Relaxed structures from a DFT study of these cases:
- a layer of atomic O on the Si-terminated TaSi2(10-12) surface; 4.9 O atoms/nm²
- subsurface interstitial O under the Si-terminated TaSi2(10-12) surface
- inward diffusion of O at the Si-terminated TaSi2(10-12) surface
- outward diffusion of O at the Si-terminated TaSi2(10-12) surface
- the transition state for diffusion of O into the Si-terminated TaSi2(10-12) surface

They can include metastable forms, forms that only their symmetry keeps from distorting, and reference structures, such as a clean host or a free molecule. Many lattices were held, and may come from another functional. Learned potentials proposed many of the starting structures, and made any amorphous part.

A slab (5 O, 52 Si and 24 Ta atoms), relaxed in rev-vdW-DF2 with the first 24 atoms held:
81
Lattice="9.6002 0 0 0 10.607 0 0 0 23.9" pbc="T T F"
Si 1.147 6.573 5.538
Si 5.947 6.573 5.538
Si 3.547 10.157 5.5
Si 8.347 10.157 5.5
Si 2.4 2.47 5.988
Si 7.2 2.47 5.988
Si 3.654 5.536 6.361
Si 8.454 5.536 6.361
Ta 1.2 9.047 6.38
Ta 6 9.047 6.38
Ta 0 1.433 6.81
Ta 4.8 1.433 6.81
Ta 1.2 4.425 7.24
Ta 6 4.425 7.24
Si 3.654 7.937 7.259
Si 8.454 7.937 7.259
Si 2.4 0.395 7.632
Si 7.2 0.395 7.632
Si 3.547 3.315 8.12
Si 8.347 3.315 8.12
Si 1.147 6.899 8.082
Si 5.947 6.899 8.082
Si 0 9.819 8.569
Si 4.8 9.819 8.569
Si 1.258 2.265 8.912
Si 6.059 2.267 8.91
Ta 3.585 5.797 8.987
Ta 8.385 5.799 8.979
Ta 2.394 8.769 9.41
Ta 7.195 8.764 9.413
Ta 3.602 1.16 9.829
Ta 8.403 1.161 9.835
Si 1.244 4.676 9.822
Si 6.041 4.683 9.822
Si 4.801 7.749 10.242
Si 0.005 7.755 10.244
Si 1.146 0.04 10.704
Si 5.944 0.044 10.697
Si 3.538 3.651 10.662
Si 8.334 3.655 10.653
Si 2.354 6.588 11.165
Si 7.16 6.587 11.156
Ta 1.217 2.535 11.519
Ta 6.006 2.542 11.514
Si 3.639 9.608 11.566
Si 8.439 9.614 11.559
Ta 9.579 5.542 11.949
Ta 4.784 5.537 11.969
Si 3.669 1.429 12.414
Si 8.469 1.436 12.421
Ta 1.168 8.537 12.498
Ta 5.973 8.531 12.475
Si 2.376 4.502 12.8
Si 7.182 4.5 12.774
Si 1.135 0.442 13.243
Si 5.931 0.436 13.224
Si 3.488 7.385 13.339
Si 8.293 7.388 13.333
Si 4.844 3.322 13.712
Si 0.024 3.398 13.661
Ta 3.6 9.936 14.13
Ta 8.387 9.92 14.122
Si 1.149 6.33 14.203
Si 5.972 6.368 14.227
Ta 2.439 2.339 14.484
Ta 7.228 2.327 14.491
Ta 3.58 5.227 15.028
Ta 8.365 5.265 15.007
Si 6.044 9.126 15.169
Si 1.258 9.171 15.232
Si 0.541 0.903 15.614
Si 5.354 0.879 15.577
O 3.65 0.976 15.611
O 8.438 0.967 15.58
Si 4.201 7.727 15.626
Si 9.051 7.757 15.626
Si 5.954 4.25 15.72
Si 0.714 3.704 16.007
O 2.43 3.805 16.095
O 3.484 6.58 16.581
O 8.374 6.585 16.58

A slab (5 O, 52 Si and 24 Ta atoms), relaxed in rev-vdW-DF2 with the first 24 atoms held:
81
Lattice="9.6002 0 0 0 10.607 0 0 0 23.9" pbc="T T F"
Si 1.147 6.573 5.538
Si 5.947 6.573 5.538
Si 3.547 10.157 5.5
Si 8.347 10.157 5.5
Si 2.4 2.47 5.988
Si 7.2 2.47 5.988
Si 3.654 5.536 6.361
Si 8.454 5.536 6.361
Ta 1.2 9.047 6.38
Ta 6 9.047 6.38
Ta 0 1.433 6.81
Ta 4.8 1.433 6.81
Ta 1.2 4.425 7.24
Ta 6 4.425 7.24
Si 3.654 7.937 7.259
Si 8.454 7.937 7.259
Si 2.4 0.395 7.632
Si 7.2 0.395 7.632
Si 3.547 3.315 8.12
Si 8.347 3.315 8.12
Si 1.147 6.899 8.082
Si 5.947 6.899 8.082
Si 0 9.819 8.569
Si 4.8 9.819 8.569
Si 1.258 2.267 8.916
Si 6.06 2.269 8.913
Ta 3.584 5.796 8.982
Ta 8.387 5.794 8.987
Ta 2.395 8.766 9.41
Ta 7.195 8.767 9.414
Ta 3.606 1.165 9.827
Ta 8.403 1.162 9.834
Si 1.242 4.683 9.826
Si 6.042 4.68 9.826
Si 0.002 7.75 10.238
Si 4.801 7.749 10.228
Si 1.145 0.046 10.695
Si 5.945 0.053 10.694
Si 3.535 3.656 10.671
Si 8.338 3.656 10.672
Si 2.361 6.586 11.158
Si 7.161 6.576 11.157
Ta 1.21 2.55 11.531
Ta 6.017 2.552 11.53
Si 3.646 9.611 11.549
Si 8.441 9.607 11.558
Ta 4.786 5.546 11.973
Ta 9.589 5.536 11.972
Si 3.669 1.427 12.397
Si 8.462 1.444 12.409
Ta 5.982 8.522 12.447
Ta 1.173 8.523 12.473
Si 2.374 4.519 12.801
Si 7.188 4.509 12.824
Si 1.123 0.411 13.221
Si 5.935 0.41 13.224
Si 3.504 7.408 13.312
Si 8.297 7.383 13.32
Si 0.024 3.349 13.706
Si 4.82 3.339 13.705
Ta 3.589 9.923 14.104
Ta 8.374 9.93 14.122
Si 5.995 6.346 14.226
Si 1.224 6.359 14.261
Ta 2.422 2.266 14.469
Ta 7.216 2.29 14.492
Ta 3.645 5.234 15.012
Ta 8.426 5.264 15.102
Si 5.983 9.083 15.146
Si 1.253 9.094 15.185
Si 0.575 0.842 15.584
Si 5.368 0.827 15.577
O 3.665 0.956 15.585
O 8.471 0.97 15.587
Si 8.939 7.805 15.621
Si 6.086 4.236 15.744
Si 4.038 7.716 15.699
Si 1.332 4.185 15.761
O 9.553 4.377 16.614
O 4.711 4.51 16.615
O 8.22 6.726 16.606

A slab (5 O, 52 Si and 24 Ta atoms), relaxed in rev-vdW-DF2 with the first 24 atoms held:
81
Lattice="9.6002 0 0 0 10.607 0 0 0 23.9" pbc="T T F"
Si 1.147 6.573 5.538
Si 5.947 6.573 5.538
Si 3.547 10.157 5.5
Si 8.347 10.157 5.5
Si 2.4 2.47 5.988
Si 7.2 2.47 5.988
Si 3.654 5.536 6.361
Si 8.454 5.536 6.361
Ta 1.2 9.047 6.38
Ta 6 9.047 6.38
Ta 0 1.433 6.81
Ta 4.8 1.433 6.81
Ta 1.2 4.425 7.24
Ta 6 4.425 7.24
Si 3.654 7.937 7.259
Si 8.454 7.937 7.259
Si 2.4 0.395 7.632
Si 7.2 0.395 7.632
Si 3.547 3.315 8.12
Si 8.347 3.315 8.12
Si 1.147 6.899 8.082
Si 5.947 6.899 8.082
Si 0 9.819 8.569
Si 4.8 9.819 8.569
Si 1.262 2.265 8.915
Si 6.058 2.265 8.919
Ta 3.589 5.793 8.979
Ta 8.382 5.793 8.979
Ta 2.393 8.769 9.414
Ta 7.192 8.763 9.418
Ta 3.608 1.165 9.835
Ta 8.406 1.165 9.838
Si 1.246 4.674 9.815
Si 6.037 4.678 9.828
Si 4.799 7.749 10.234
Si 9.592 7.754 10.225
Si 5.944 0.043 10.707
Si 1.141 0.052 10.694
Si 8.339 3.648 10.664
Si 3.543 3.656 10.675
Si 2.363 6.579 11.141
Si 7.161 6.583 11.154
Ta 1.208 2.545 11.526
Ta 6.005 2.539 11.539
Si 3.65 9.614 11.551
Si 8.444 9.623 11.556
Ta 9.578 5.543 11.942
Ta 4.787 5.542 11.99
Si 3.651 1.434 12.432
Si 8.465 1.456 12.434
Ta 1.188 8.526 12.431
Ta 5.971 8.514 12.468
Si 2.369 4.52 12.782
Si 7.191 4.497 12.789
Si 1.148 0.404 13.243
Si 5.925 0.407 13.257
Si 3.477 7.416 13.289
Si 8.317 7.42 13.297
Si 0.043 3.326 13.712
Si 4.835 3.325 13.722
Si 1.21 6.361 14.145
Ta 3.563 9.938 14.119
Ta 8.355 9.937 14.117
Si 6.018 6.356 14.251
Ta 7.235 2.297 14.539
Ta 2.398 2.35 14.526
Ta 8.477 5.243 14.928
Ta 3.57 5.235 15.006
Si 1.177 9.049 15.144
Si 6.005 9.092 15.171
Si 0.573 0.795 15.612
Si 5.337 0.837 15.632
O 3.625 0.943 15.608
O 8.457 0.925 15.603
Si 4.027 7.739 15.649
Si 5.998 4.366 15.692
Si 8.809 7.699 15.685
O 2.281 3.771 16.017
O 7.484 3.791 16.195
Si 1.188 5.074 16.247
O 4.747 4.576 16.669

A slab (5 O, 52 Si and 24 Ta atoms), relaxed in rev-vdW-DF2 with the first 24 atoms held:
81
Lattice="9.6002 0 0 0 10.607 0 0 0 23.9" pbc="T T F"
Si 1.147 6.573 5.538
Si 5.947 6.573 5.538
Si 3.547 10.157 5.5
Si 8.347 10.157 5.5
Si 2.4 2.47 5.988
Si 7.2 2.47 5.988
Si 3.654 5.536 6.361
Si 8.454 5.536 6.361
Ta 1.2 9.047 6.38
Ta 6 9.047 6.38
Ta 0 1.433 6.81
Ta 4.8 1.433 6.81
Ta 1.2 4.425 7.24
Ta 6 4.425 7.24
Si 3.654 7.937 7.259
Si 8.454 7.937 7.259
Si 2.4 0.395 7.632
Si 7.2 0.395 7.632
Si 3.547 3.315 8.12
Si 8.347 3.315 8.12
Si 1.147 6.899 8.082
Si 5.947 6.899 8.082
Si 0 9.819 8.569
Si 4.8 9.819 8.569
Si 1.259 2.266 8.914
Si 6.06 2.267 8.918
Ta 3.587 5.797 8.986
Ta 8.385 5.796 8.975
Ta 2.391 8.774 9.413
Ta 7.192 8.766 9.41
Ta 3.604 1.159 9.828
Ta 8.407 1.165 9.837
Si 1.247 4.671 9.816
Si 6.039 4.688 9.825
Si 4.8 7.748 10.24
Si 0 7.756 10.236
Si 1.149 0.049 10.727
Si 5.942 0.044 10.702
Si 3.543 3.653 10.675
Si 8.331 3.656 10.663
Si 2.352 6.587 11.154
Si 7.165 6.588 11.155
Ta 6 2.547 11.529
Ta 1.213 2.552 11.52
Si 8.438 9.607 11.547
Si 3.64 9.61 11.564
Ta 9.579 5.541 11.945
Ta 4.783 5.552 11.968
Si 3.665 1.441 12.409
Si 8.467 1.431 12.425
Ta 1.179 8.525 12.474
Ta 5.975 8.526 12.473
Si 2.373 4.518 12.79
Si 7.176 4.52 12.775
Si 5.916 0.42 13.228
Si 1.13 0.413 13.273
Si 3.477 7.377 13.336
Si 8.3 7.398 13.324
Si 4.842 3.337 13.735
Si 0.017 3.357 13.704
Ta 3.567 9.926 14.135
Ta 8.349 9.908 14.1
Si 1.151 6.363 14.163
Si 5.993 6.386 14.278
Ta 2.428 2.343 14.446
Ta 7.195 2.318 14.473
Ta 8.413 5.24 14.932
Ta 3.562 5.202 15.017
Si 6.023 9.122 15.17
Si 1.155 9.303 15.277
O 8.41 0.923 15.499
Si 5.316 0.883 15.581
O 3.604 0.974 15.591
Si 4.166 7.71 15.624
Si 6.019 4.324 15.724
Si 8.987 7.683 15.667
Si 0.47 1.126 15.806
O 2.319 3.855 16.058
Si 0.621 3.817 16.221
O 3.454 6.571 16.584
O 0.369 2.34 16.999

A slab (5 O, 52 Si and 24 Ta atoms), relaxed in rev-vdW-DF2 with the first 24 atoms held:
81
Lattice="9.6002 0 0 0 10.607 0 0 0 23.9" pbc="T T F"
Si 1.147 6.573 5.538
Si 5.947 6.573 5.538
Si 3.547 10.157 5.5
Si 8.347 10.157 5.5
Si 2.4 2.47 5.988
Si 7.2 2.47 5.988
Si 3.654 5.536 6.361
Si 8.454 5.536 6.361
Ta 1.2 9.047 6.38
Ta 6 9.047 6.38
Ta 0 1.433 6.81
Ta 4.8 1.433 6.81
Ta 1.2 4.425 7.24
Ta 6 4.425 7.24
Si 3.654 7.937 7.259
Si 8.454 7.937 7.259
Si 2.4 0.395 7.632
Si 7.2 0.395 7.632
Si 3.547 3.315 8.12
Si 8.347 3.315 8.12
Si 1.147 6.899 8.082
Si 5.947 6.899 8.082
Si 0 9.819 8.569
Si 4.8 9.819 8.569
Si 1.254 2.264 8.913
Si 6.055 2.263 8.918
Ta 3.586 5.799 8.986
Ta 8.385 5.802 8.973
Ta 2.397 8.766 9.415
Ta 7.195 8.766 9.418
Ta 3.601 1.153 9.835
Ta 8.409 1.162 9.833
Si 1.247 4.68 9.817
Si 6.044 4.682 9.815
Si 0.009 7.752 10.244
Si 4.803 7.752 10.257
Si 1.144 0.04 10.707
Si 5.943 0.045 10.708
Si 3.53 3.646 10.662
Si 8.329 3.653 10.651
Si 2.369 6.595 11.179
Si 7.159 6.598 11.151
Ta 1.208 2.538 11.51
Ta 5.993 2.552 11.525
Si 3.642 9.614 11.579
Si 8.456 9.615 11.557
Ta 4.772 5.527 11.941
Ta 9.572 5.544 11.935
Si 3.648 1.447 12.423
Si 8.452 1.431 12.42
Ta 1.197 8.532 12.492
Ta 5.979 8.524 12.506
Si 2.367 4.508 12.796
Si 7.164 4.53 12.76
Si 1.12 0.433 13.249
Si 5.908 0.439 13.218
Si 8.302 7.406 13.32
Si 3.564 7.384 13.387
Si 0.017 3.378 13.648
Si 4.825 3.335 13.718
Ta 3.549 9.923 14.148
Ta 8.33 9.922 14.116
Si 1.115 6.323 14.173
Si 5.986 6.336 14.182
Ta 2.415 2.342 14.501
Ta 7.208 2.334 14.486
Ta 8.38 5.234 14.906
Ta 3.556 5.243 15.023
Si 1.128 9.11 15.223
Si 6.037 9.225 15.248
Si 0.513 0.867 15.593
Si 5.315 0.913 15.572
O 3.617 1 15.644
O 8.413 0.995 15.581
Si 5.962 4.326 15.723
Si 8.854 7.693 15.696
Si 3.942 7.86 15.815
Si 0.712 3.845 15.945
O 2.405 3.831 16.123
O 3.23 6.565 16.544
O 5.449 8.175 16.482

A slab (5 O, 52 Si and 24 Ta atoms), relaxed in rev-vdW-DF2 with the first 24 atoms held:
81
Lattice="9.6002 0 0 0 10.607 0 0 0 23.9" pbc="T T F"
Si 1.147 6.573 5.538
Si 5.947 6.573 5.538
Si 3.547 10.157 5.5
Si 8.347 10.157 5.5
Si 2.4 2.47 5.988
Si 7.2 2.47 5.988
Si 3.654 5.536 6.361
Si 8.454 5.536 6.361
Ta 1.2 9.047 6.38
Ta 6 9.047 6.38
Ta 0 1.433 6.81
Ta 4.8 1.433 6.81
Ta 1.2 4.425 7.24
Ta 6 4.425 7.24
Si 3.654 7.937 7.259
Si 8.454 7.937 7.259
Si 2.4 0.395 7.632
Si 7.2 0.395 7.632
Si 3.547 3.315 8.12
Si 8.347 3.315 8.12
Si 1.147 6.899 8.082
Si 5.947 6.899 8.082
Si 0 9.819 8.569
Si 4.8 9.819 8.569
Si 1.257 2.265 8.91
Si 6.056 2.266 8.917
Ta 3.583 5.797 8.989
Ta 8.385 5.798 8.975
Ta 2.396 8.767 9.41
Ta 7.193 8.764 9.41
Ta 3.6 1.161 9.835
Ta 8.405 1.163 9.829
Si 1.246 4.676 9.818
Si 6.04 4.686 9.826
Si 4.797 7.75 10.244
Si 0.006 7.749 10.251
Si 1.145 0.04 10.7
Si 5.942 0.045 10.7
Si 3.54 3.656 10.674
Si 8.331 3.653 10.659
Si 2.349 6.593 11.166
Si 7.17 6.587 11.16
Ta 1.212 2.535 11.508
Ta 5.999 2.546 11.528
Si 8.442 9.615 11.531
Si 3.638 9.619 11.565
Ta 4.784 5.538 11.975
Ta 9.585 5.526 11.959
Si 8.463 1.432 12.419
Si 3.653 1.452 12.433
Ta 5.98 8.529 12.471
Ta 1.171 8.554 12.508
Si 2.38 4.5 12.804
Si 7.179 4.509 12.78
Si 5.904 0.42 13.235
Si 1.11 0.469 13.248
Si 3.494 7.395 13.323
Si 8.301 7.368 13.337
Si 0.043 3.334 13.682
Si 4.835 3.308 13.735
Ta 3.55 9.943 14.135
Ta 8.321 9.862 14.064
Si 1.143 6.321 14.19
Si 6.004 6.377 14.263
Ta 7.212 2.303 14.488
Ta 2.441 2.362 14.538
Ta 8.408 5.192 14.943
Ta 3.606 5.276 15.004
Si 1.154 9.053 15.244
Si 6.023 9.128 15.181
Si 0.408 0.711 15.562
Si 5.325 0.876 15.594
O 8.347 0.873 15.595
Si 4.165 7.766 15.61
O 3.622 0.953 15.656
Si 6.003 4.294 15.727
Si 8.877 7.632 15.729
Si 0.744 3.758 16.073
O 2.454 3.921 16.079
O 1.023 2.015 16.411
O 3.491 6.611 16.578

A slab (5 O, 52 Si and 24 Ta atoms), relaxed in rev-vdW-DF2 with the first 24 atoms held:
81
Lattice="9.6002 0 0 0 10.607 0 0 0 23.9" pbc="T T F"
Si 1.147 6.573 5.538
Si 5.947 6.573 5.538
Si 3.547 10.157 5.5
Si 8.347 10.157 5.5
Si 2.4 2.47 5.988
Si 7.2 2.47 5.988
Si 3.654 5.536 6.361
Si 8.454 5.536 6.361
Ta 1.2 9.047 6.38
Ta 6 9.047 6.38
Ta 0 1.433 6.81
Ta 4.8 1.433 6.81
Ta 1.2 4.425 7.24
Ta 6 4.425 7.24
Si 3.654 7.937 7.259
Si 8.454 7.937 7.259
Si 2.4 0.395 7.632
Si 7.2 0.395 7.632
Si 3.547 3.315 8.12
Si 8.347 3.315 8.12
Si 1.147 6.899 8.082
Si 5.947 6.899 8.082
Si 0 9.819 8.569
Si 4.8 9.819 8.569
Si 1.257 2.263 8.91
Si 6.06 2.265 8.919
Ta 3.586 5.794 8.984
Ta 8.38 5.796 8.972
Ta 2.39 8.773 9.412
Ta 7.19 8.766 9.415
Ta 3.603 1.158 9.837
Ta 8.408 1.166 9.837
Si 1.243 4.667 9.817
Si 6.035 4.683 9.824
Si 4.797 7.749 10.241
Si 9.598 7.749 10.221
Si 1.14 0.048 10.728
Si 5.945 0.046 10.705
Si 3.542 3.649 10.676
Si 8.329 3.655 10.658
Si 2.357 6.571 11.152
Si 7.161 6.589 11.154
Ta 1.217 2.544 11.5
Ta 5.999 2.541 11.529
Si 3.636 9.611 11.569
Si 8.445 9.606 11.558
Ta 4.787 5.538 11.972
Ta 9.578 5.54 11.954
Si 3.644 1.449 12.437
Si 8.472 1.429 12.435
Ta 1.189 8.513 12.42
Ta 5.973 8.527 12.472
Si 2.377 4.507 12.793
Si 7.172 4.518 12.769
Si 5.905 0.419 13.236
Si 1.117 0.39 13.326
Si 3.488 7.39 13.309
Si 8.302 7.408 13.318
Si 0.021 3.361 13.637
Si 4.824 3.295 13.742
Ta 3.521 9.927 14.148
Ta 8.356 9.92 14.124
Si 1.141 6.38 14.198
Si 5.999 6.393 14.262
Ta 7.205 2.307 14.494
Ta 2.421 2.361 14.529
Ta 8.398 5.206 14.926
Ta 3.583 5.25 15.001
Si 1.145 9.137 15.111
Si 6.01 9.124 15.176
Si 5.309 0.874 15.604
O 8.307 0.882 15.599
O 3.601 0.957 15.628
Si 4.161 7.741 15.607
Si 5.991 4.314 15.721
Si 8.853 7.663 15.7
Si 0.678 3.747 16.027
O 2.386 3.93 16.052
O 0.951 2.031 16.29
Si 0.098 0.567 16.557
O 3.469 6.602 16.573

A slab (5 O, 52 Si and 24 Ta atoms), relaxed in rev-vdW-DF2 with the first 24 atoms held:
81
Lattice="9.6002 0 0 0 10.607 0 0 0 23.9" pbc="T T F"
Si 1.147 6.573 5.538
Si 5.947 6.573 5.538
Si 3.547 10.157 5.5
Si 8.347 10.157 5.5
Si 2.4 2.47 5.988
Si 7.2 2.47 5.988
Si 3.654 5.536 6.361
Si 8.454 5.536 6.361
Ta 1.2 9.047 6.38
Ta 6 9.047 6.38
Ta 0 1.433 6.81
Ta 4.8 1.433 6.81
Ta 1.2 4.425 7.24
Ta 6 4.425 7.24
Si 3.654 7.937 7.259
Si 8.454 7.937 7.259
Si 2.4 0.395 7.632
Si 7.2 0.395 7.632
Si 3.547 3.315 8.12
Si 8.347 3.315 8.12
Si 1.147 6.899 8.082
Si 5.947 6.899 8.082
Si 0 9.819 8.569
Si 4.8 9.819 8.569
Si 1.254 2.261 8.925
Si 6.061 2.268 8.919
Ta 3.58 5.795 8.981
Ta 8.389 5.792 8.977
Ta 2.386 8.772 9.413
Ta 7.189 8.766 9.408
Ta 3.605 1.165 9.825
Ta 8.406 1.164 9.842
Si 1.246 4.67 9.82
Si 6.038 4.687 9.826
Si 4.793 7.746 10.226
Si 9.599 7.753 10.236
Si 1.148 0.042 10.741
Si 5.94 0.049 10.698
Si 3.55 3.659 10.683
Si 8.332 3.656 10.672
Si 7.164 6.577 11.149
Si 2.362 6.584 11.165
Ta 1.217 2.542 11.537
Ta 6 2.549 11.533
Si 3.646 9.62 11.535
Si 8.441 9.61 11.544
Ta 9.587 5.538 11.95
Ta 4.786 5.562 11.985
Si 3.662 1.447 12.403
Si 8.46 1.43 12.431
Ta 5.982 8.522 12.434
Ta 1.172 8.517 12.486
Si 2.366 4.536 12.783
Si 7.167 4.516 12.794
Si 5.93 0.4 13.241
Si 1.119 0.39 13.309
Si 3.519 7.409 13.315
Si 8.318 7.388 13.293
Si 0.015 3.361 13.705
Si 4.868 3.326 13.757
Ta 3.58 9.915 14.081
Ta 8.295 9.884 14.092
Si 1.173 6.367 14.232
Si 5.996 6.398 14.322
Ta 2.428 2.321 14.444
Ta 7.207 2.287 14.503
Ta 3.563 5.167 14.946
Ta 8.409 5.249 14.928
Si 5.903 8.953 15.124
Si 1.279 8.96 15.359
O 8.467 0.875 15.504
Si 5.312 0.814 15.584
O 3.592 0.931 15.575
Si 3.728 7.692 15.734
Si 8.798 7.705 15.663
Si 5.994 4.353 15.754
Si 0.498 1.137 15.912
O 2.328 3.876 16.05
Si 0.623 3.842 16.198
O 1.046 10.272 16.45
O 0.388 2.385 17.024

A slab (5 O, 52 Si and 24 Ta atoms), relaxed in rev-vdW-DF2 with the first 24 atoms held:
81
Lattice="9.6002 0 0 0 10.607 0 0 0 23.9" pbc="T T F"
Si 1.147 6.573 5.538
Si 5.947 6.573 5.538
Si 3.547 10.157 5.5
Si 8.347 10.157 5.5
Si 2.4 2.47 5.988
Si 7.2 2.47 5.988
Si 3.654 5.536 6.361
Si 8.454 5.536 6.361
Ta 1.2 9.047 6.38
Ta 6 9.047 6.38
Ta 0 1.433 6.81
Ta 4.8 1.433 6.81
Ta 1.2 4.425 7.24
Ta 6 4.425 7.24
Si 3.654 7.937 7.259
Si 8.454 7.937 7.259
Si 2.4 0.395 7.632
Si 7.2 0.395 7.632
Si 3.547 3.315 8.12
Si 8.347 3.315 8.12
Si 1.147 6.899 8.082
Si 5.947 6.899 8.082
Si 0 9.819 8.569
Si 4.8 9.819 8.569
Si 1.255 2.267 8.926
Si 6.062 2.267 8.916
Ta 3.58 5.795 8.984
Ta 8.39 5.793 8.981
Ta 2.39 8.77 9.41
Ta 7.19 8.765 9.407
Ta 3.605 1.163 9.823
Ta 8.407 1.166 9.836
Si 1.24 4.674 9.828
Si 6.04 4.685 9.823
Si 4.796 7.746 10.223
Si 0.004 7.752 10.243
Si 5.941 0.049 10.693
Si 1.154 0.051 10.721
Si 3.541 3.656 10.682
Si 8.332 3.663 10.674
Si 7.161 6.582 11.142
Si 2.36 6.589 11.164
Ta 6 2.55 11.526
Si 3.645 9.608 11.548
Si 8.443 9.606 11.533
Ta 1.207 2.555 11.555
Ta 9.587 5.539 11.977
Ta 4.793 5.559 11.967
Si 3.664 1.42 12.388
Si 8.457 1.427 12.418
Ta 5.986 8.521 12.434
Ta 1.178 8.519 12.494
Si 2.366 4.535 12.804
Si 7.171 4.516 12.797
Si 5.916 0.402 13.225
Si 1.126 0.398 13.267
Si 3.511 7.392 13.333
Si 8.305 7.395 13.302
Si 4.856 3.342 13.719
Si 0.01 3.367 13.745
Ta 3.574 9.91 14.103
Ta 8.305 9.892 14.075
Si 1.197 6.407 14.236
Si 6 6.364 14.291
Ta 2.455 2.283 14.422
Ta 7.189 2.289 14.47
Ta 3.581 5.168 14.96
Ta 8.42 5.255 15.027
Si 5.963 9.009 15.143
Si 1.138 9.177 15.255
O 8.431 0.897 15.494
Si 5.338 0.805 15.575
O 3.619 0.945 15.574
Si 0.513 0.904 15.74
Si 5.978 4.287 15.734
Si 4.02 7.625 15.723
Si 8.758 7.762 15.676
O 2.454 3.81 16.124
Si 0.834 3.474 16.225
O 9.432 4.652 16.684
O 0.583 2.036 17.022

A slab (5 O, 52 Si and 24 Ta atoms), relaxed in rev-vdW-DF2 with the first 24 atoms held:
81
Lattice="9.6002 0 0 0 10.607 0 0 0 23.9" pbc="T T F"
Si 1.147 6.573 5.538
Si 5.947 6.573 5.538
Si 3.547 10.157 5.5
Si 8.347 10.157 5.5
Si 2.4 2.47 5.988
Si 7.2 2.47 5.988
Si 3.654 5.536 6.361
Si 8.454 5.536 6.361
Ta 1.2 9.047 6.38
Ta 6 9.047 6.38
Ta 0 1.433 6.81
Ta 4.8 1.433 6.81
Ta 1.2 4.425 7.24
Ta 6 4.425 7.24
Si 3.654 7.937 7.259
Si 8.454 7.937 7.259
Si 2.4 0.395 7.632
Si 7.2 0.395 7.632
Si 3.547 3.315 8.12
Si 8.347 3.315 8.12
Si 1.147 6.899 8.082
Si 5.947 6.899 8.082
Si 0 9.819 8.569
Si 4.8 9.819 8.569
Si 1.257 2.266 8.933
Si 6.058 2.265 8.922
Ta 3.576 5.791 8.985
Ta 8.387 5.79 8.979
Ta 2.388 8.77 9.414
Ta 7.19 8.768 9.402
Ta 3.602 1.168 9.811
Ta 8.407 1.167 9.843
Si 1.237 4.667 9.829
Si 6.04 4.678 9.828
Si 4.789 7.748 10.207
Si 9.598 7.753 10.237
Si 1.151 0.055 10.73
Si 5.936 0.052 10.707
Si 3.551 3.659 10.69
Si 8.336 3.662 10.682
Si 7.177 6.567 11.147
Si 2.367 6.583 11.166
Ta 6.002 2.543 11.538
Si 3.653 9.642 11.535
Si 8.441 9.615 11.535
Ta 1.209 2.546 11.559
Ta 9.596 5.534 11.994
Ta 4.804 5.572 11.984
Si 3.667 1.439 12.382
Si 8.465 1.438 12.424
Ta 5.979 8.52 12.394
Ta 1.179 8.521 12.472
Si 2.39 4.526 12.814
Si 7.172 4.502 12.806
Si 1.159 0.374 13.331
Si 5.944 0.368 13.3
Si 3.543 7.428 13.267
Si 8.326 7.41 13.273
Si 4.855 3.287 13.782
Si 0.02 3.367 13.75
Ta 3.592 9.888 14.094
Ta 8.304 9.9 14.077
Si 1.209 6.432 14.249
Si 6 6.404 14.332
Ta 2.468 2.303 14.444
Ta 7.219 2.257 14.503
Ta 3.601 5.212 14.946
Ta 8.432 5.269 15.017
Si 5.944 8.813 15.031
Si 1.147 8.895 15.247
Si 4.861 1.273 15.313
O 8.525 0.879 15.519
Si 6.004 4.287 15.72
Si 3.61 7.71 15.688
Si 8.525 7.784 15.669
Si 0.575 1.025 15.922
O 2.475 3.853 16.122
Si 0.847 3.565 16.251
O 1.115 10.148 16.434
O 9.479 4.782 16.682
O 0.537 2.195 17.133

A slab (5 O, 52 Si and 24 Ta atoms), relaxed in rev-vdW-DF2 with the first 24 atoms held:
81
Lattice="9.6002 0 0 0 10.607 0 0 0 23.9" pbc="T T F"
Si 1.147 6.573 5.538
Si 5.947 6.573 5.538
Si 3.547 10.157 5.5
Si 8.347 10.157 5.5
Si 2.4 2.47 5.988
Si 7.2 2.47 5.988
Si 3.654 5.536 6.361
Si 8.454 5.536 6.361
Ta 1.2 9.047 6.38
Ta 6 9.047 6.38
Ta 0 1.433 6.81
Ta 4.8 1.433 6.81
Ta 1.2 4.425 7.24
Ta 6 4.425 7.24
Si 3.654 7.937 7.259
Si 8.454 7.937 7.259
Si 2.4 0.395 7.632
Si 7.2 0.395 7.632
Si 3.547 3.315 8.12
Si 8.347 3.315 8.12
Si 1.147 6.899 8.082
Si 5.947 6.899 8.082
Si 0 9.819 8.569
Si 4.8 9.819 8.569
Si 1.255 2.263 8.93
Si 6.059 2.265 8.924
Ta 3.583 5.796 8.982
Ta 8.391 5.792 8.972
Ta 2.385 8.774 9.408
Ta 7.187 8.772 9.41
Ta 3.605 1.169 9.814
Ta 8.404 1.165 9.844
Si 1.256 4.664 9.822
Si 6.04 4.683 9.83
Si 4.792 7.75 10.228
Si 9.598 7.755 10.236
Si 1.144 0.041 10.748
Si 5.927 0.053 10.71
Si 3.566 3.658 10.68
Si 8.331 3.656 10.667
Si 7.17 6.574 11.134
Si 2.377 6.59 11.17
Ta 1.215 2.531 11.547
Ta 6.007 2.542 11.544
Si 3.636 9.646 11.528
Si 8.435 9.618 11.554
Ta 9.585 5.525 11.946
Ta 4.787 5.587 12.001
Si 3.658 1.439 12.41
Si 8.468 1.438 12.435
Ta 5.969 8.515 12.438
Ta 1.145 8.494 12.481
Si 2.41 4.495 12.772
Si 7.169 4.511 12.79
Si 5.939 0.375 13.305
Si 3.476 7.438 13.347
Si 8.277 7.4 13.251
Si 1.178 0.351 13.363
Si 0.004 3.365 13.704
Si 4.861 3.287 13.79
Si 1.283 6.316 14.124
Ta 3.594 9.914 14.072
Ta 8.289 9.953 14.108
Si 6.073 6.427 14.296
Ta 2.435 2.346 14.47
Ta 7.217 2.28 14.505
Ta 3.619 5.163 14.938
Ta 8.462 5.298 14.886
Si 5.965 8.878 15.126
Si 4.87 1.259 15.326
Si 9.468 7.906 15.294
O 8.514 0.917 15.535
Si 6.072 4.363 15.712
Si 3.917 7.678 15.814
Si 0.512 1.276 16.036
O 2.342 3.932 16.048
Si 1.842 9.334 15.971
Si 0.635 3.962 16.217
O 1.062 10.532 16.842
O 2.755 8.287 16.925
O 0.312 2.564 17.087
